Relaxed crystal structures

Co3(C2O4)(SeO3)2 (C2/m), relaxed in r2SCAN+rVV10:
{"group": "C2/m", "cell": {"a": 9.128, "b": 6.415, "c": 7.711, "beta": 116.69}, "sites": [["Co", "2a", 0, 0, 0], ["Co", "4i", 0.3088, 0, 0.8186], ["C", "4i", 0.0431, 0, 0.4336], ["Se", "4i", 0.3424, 0, 0.262], ["O", "4i", 0.0515, 0, 0.747], ["O", "4i", 0.1962, 0, 0.5147], ["O", "4i", 0.4429, 0, 0.123], ["O", "8j", 0.1954, 0.1899, 0.1537]]}

Sr2Cu2CoO2Se2 (I4/mmm), relaxed in r2SCAN+rVV10:
{"group": "I4/mmm", "cell": {"a": 4.019, "c": 18.187}, "sites": [["Sr", "4e", 0, 0, 0.4115], ["Cu", "4d", 0, 0.5, 0.25], ["Co", "2a", 0, 0, 0], ["O", "4c", 0, 0.5, 0], ["Se", "4e", 0, 0, 0.1684]]}

Na5CoO2Se (P4/mmm), relaxed in r2SCAN+rVV10:
{"group": "P4/mmm", "cell": {"a": 4.598, "c": 8.009}, "sites": [["Na", "1a", 0, 0, 0], ["Na", "4i", 0, 0.5, 0.2546], ["Co", "1b", 0, 0, 0.5], ["O", "2g", 0, 0, 0.283], ["Se", "1c", 0.5, 0.5, 0]]}

NaCo2(SeO4)2(OH)·H2O (Cm), relaxed in r2SCAN+rVV10:
{"group": "Cm", "cell": {"a": 8.857, "b": 6.318, "c": 7.471, "beta": 115.01}, "sites": [["Na", "2a", -0.0011, 0, -0.0018], ["Co", "4b", 0.247, 0.2471, 0.5014], ["H", "2a", 0.1827, 0, 0.7218], ["H", "2a", 0.8081, 0, 0.2698], ["H", "2a", 0.9804, 0, 0.4852], ["Se", "2a", 0.4115, 0, 0.2032], ["Se", "2a", 0.587, 0, 0.7958], ["O", "2a", 0.149, 0, 0.5794], ["O", "2a", 0.2637, 0, 0.9817], ["O", "2a", 0.3186, 0, 0.3583], ["O", "2a", 0.6833, 0, 0.6439], ["O", "2a", 0.7343, 0, 0.0182], ["O", "2a", 0.8452, 0, 0.4138], ["O", "4b", 0.0293, 0.2849, 0.2463], ["O", "4b", 0.47, 0.2156, 0.7511]]}

CoSeO4·H2O (C2/c), relaxed in r2SCAN+rVV10:
{"group": "C2/c", "cell": {"a": 7.037, "b": 7.954, "c": 7.484, "beta": 117.02}, "sites": [["Co", "4c", 0.25, 0.25, 0], ["H", "8f", 0.0786, 0.0453, 0.6997], ["Se", "4e", 0, 0.4112, 0.25], ["O", "4e", 0, 0.8813, 0.25], ["O", "8f", 0.0084, 0.2946, 0.0729], ["O", "8f", 0.2171, 0.469, 0.8494]]}
